Relaxed structures: F-43m ZnTe(110) on F-43m AlP(110)

3 cells of ZnTe(110) on 4 of AlP(110), with [1-1-2] along [1-10]; the film is strained by +3.7% and +3.7% in the plane and −2.1% along its normal. The learned potential PET-MAD placed the film on the substrate, for up to three pairs of terminations. DFT then relaxed up to 6 Å on each side of the interface, with the rest of the substrate held and the rest of the film rigid, and the same atoms of each slab alone.

The interface (40 Al, 40 P, 27 Te and 27 Zn atoms), relaxed in r2SCAN+rVV10:
134
Lattice="7.7267 0 0 0 10.9272 0 0 0 50.4" pbc="T T F"
P 3.858 1.223 6.917
P 7.722 1.223 6.917
P 3.858 6.686 6.917
P 7.722 6.686 6.917
Al 1.927 2.326 7.525
Al 5.791 2.326 7.525
Al 1.927 7.79 7.525
Al 5.791 7.79 7.525
Al 3.863 0.003 8.94
Al 7.726 0.003 8.94
Al 3.863 5.467 8.94
Al 7.726 5.467 8.94
P 1.93 4.099 9.034
P 5.793 4.099 9.034
P 1.93 9.562 9.034
P 5.793 9.562 9.034
P 0 1.342 10.933
P 3.863 1.342 10.933
P 0 6.806 10.933
P 3.863 6.806 10.933
Al 1.933 2.717 10.971
Al 5.796 2.717 10.971
Al 1.933 8.181 10.971
Al 5.796 8.181 10.971
Al 0 0 12.879
Al 3.863 0 12.879
P 1.932 4.098 12.879
P 5.795 4.098 12.879
Al 0 5.464 12.879
Al 3.863 5.464 12.879
P 1.932 9.561 12.879
P 5.795 9.561 12.879
P 0 1.366 14.811
P 3.863 1.366 14.811
Al 1.932 2.732 14.811
Al 5.795 2.732 14.811
P 0 6.83 14.811
P 3.863 6.83 14.811
Al 1.932 8.195 14.811
Al 5.795 8.195 14.811
Al 0 0 16.743
Al 3.863 0 16.743
P 1.932 4.098 16.743
P 5.795 4.098 16.743
Al 0 5.464 16.743
Al 3.863 5.464 16.743
P 1.932 9.561 16.743
P 5.795 9.561 16.743
P 0 1.366 18.674
P 3.863 1.366 18.674
Al 1.932 2.732 18.674
Al 5.795 2.732 18.674
P 0 6.83 18.674
P 3.863 6.83 18.674
Al 1.932 8.195 18.674
Al 5.795 8.195 18.674
Al 0.003 0.007 20.595
P 1.929 4.098 20.589
P 5.773 4.095 20.631
Al 3.847 5.466 20.559
Al 7.717 5.463 20.632
P 5.83 9.527 20.633
P 1.921 9.558 20.617
Al 3.888 10.883 20.6
P 3.813 6.962 22.423
P 3.912 1.28 22.544
P 0.021 1.423 22.466
Al 2.024 2.664 22.472
Al 5.795 2.73 22.594
P 0.019 6.753 22.643
Al 5.839 8.133 22.572
Al 1.828 8.269 22.61
Al 3.925 5.168 23.797
P 2.115 3.921 24.434
P 5.72 9.639 24.391
Al 7.638 0.194 24.463
Al 0.149 5.259 24.521
Al 3.705 10.893 24.519
P 5.804 4.073 24.573
P 1.755 9.582 24.569
Zn 3.915 3.784 26.19
Zn 1.086 8.485 26.538
Zn 6.811 1.089 26.554
Te 4.031 1.299 26.793
Te 6.212 9.084 26.78
Te 1.008 5.909 26.887
Te 4.708 5.268 28.451
Zn 4.646 7.944 28.637
Zn 7.294 4.721 28.726
Zn 2.355 0.874 28.82
Te 7.665 2.006 28.816
Te 2.287 9.154 28.779
Zn 6.196 0.857 30.721
Zn 3.549 4.518 30.731
Te 6.127 9.048 30.658
Te 3.694 1.837 30.842
Te 1.012 5.479 30.817
Zn 0.928 8.139 30.805
Zn 2.271 0.866 32.863
Te 7.463 1.804 32.862
Zn 7.422 4.508 32.863
Te 4.887 5.447 32.862
Zn 4.847 8.15 32.863
Te 2.312 9.089 32.862
Zn 6.134 0.866 34.969
Te 3.599 1.804 34.968
Zn 3.559 4.508 34.969
Te 1.024 5.447 34.968
Zn 0.983 8.15 34.969
Te 6.175 9.089 34.968
Zn 2.271 0.866 37.075
Te 7.463 1.804 37.074
Zn 7.422 4.508 37.075
Te 4.887 5.447 37.074
Zn 4.847 8.15 37.075
Te 2.312 9.089 37.074
Zn 6.127 0.859 39.159
Te 3.589 1.796 39.188
Zn 3.551 4.501 39.159
Te 1.014 5.439 39.188
Zn 0.976 8.143 39.159
Te 6.165 9.081 39.188
Zn 2.268 0.859 41.333
Te 7.466 1.804 41.275
Zn 7.419 4.501 41.333
Te 4.891 5.446 41.275
Zn 4.843 8.144 41.333
Te 2.315 9.089 41.275
Zn 5.747 0.584 42.811
Zn 3.171 4.226 42.811
Zn 0.596 7.869 42.811
Te 3.492 1.719 43.502
Te 0.916 5.361 43.502
Te 6.067 9.004 43.502

The strained slab of F-43m ZnTe(110) alone (27 Te and 27 Zn atoms), relaxed in r2SCAN+rVV10:
54
Lattice="7.7267 0 0 0 10.9272 0 0 0 30.24" pbc="T T F"
Te 3.501 1.731 6.586
Te 0.926 5.373 6.586
Te 6.077 9.016 6.586
Zn 5.761 0.598 7.272
Zn 3.185 4.24 7.272
Zn 0.61 7.882 7.272
Zn 2.278 0.87 8.756
Te 7.475 1.812 8.815
Zn 7.43 4.512 8.756
Te 4.899 5.455 8.815
Zn 4.854 8.155 8.756
Te 2.324 9.097 8.815
Zn 6.136 0.866 10.93
Te 3.598 1.803 10.903
Zn 3.561 4.508 10.93
Te 1.022 5.445 10.903
Zn 0.985 8.15 10.93
Te 6.174 9.087 10.903
Zn 2.282 0.872 13.015
Te 7.473 1.811 13.014
Zn 7.433 4.515 13.015
Te 4.898 5.453 13.014
Zn 4.857 8.157 13.015
Te 2.322 9.096 13.014
Zn 6.145 0.872 15.121
Te 3.61 1.811 15.12
Zn 3.569 4.515 15.121
Te 1.034 5.453 15.12
Zn 0.994 8.157 15.121
Te 6.185 9.096 15.12
Zn 2.282 0.872 17.227
Te 7.473 1.811 17.226
Zn 7.433 4.515 17.227
Te 4.898 5.453 17.226
Zn 4.857 8.157 17.227
Te 2.322 9.096 17.226
Zn 6.137 0.865 19.311
Te 3.6 1.803 19.339
Zn 3.562 4.508 19.311
Te 1.024 5.445 19.339
Zn 0.986 8.15 19.311
Te 6.175 9.088 19.339
Te 7.477 1.81 21.426
Te 4.901 5.453 21.426
Te 2.326 9.095 21.426
Zn 2.278 0.866 21.484
Zn 7.429 4.508 21.484
Zn 4.854 8.15 21.484
Zn 5.757 0.591 22.963
Zn 3.182 4.233 22.963
Zn 0.606 7.875 22.963
Te 3.502 1.726 23.654
Te 0.927 5.368 23.654
Te 6.078 9.01 23.654
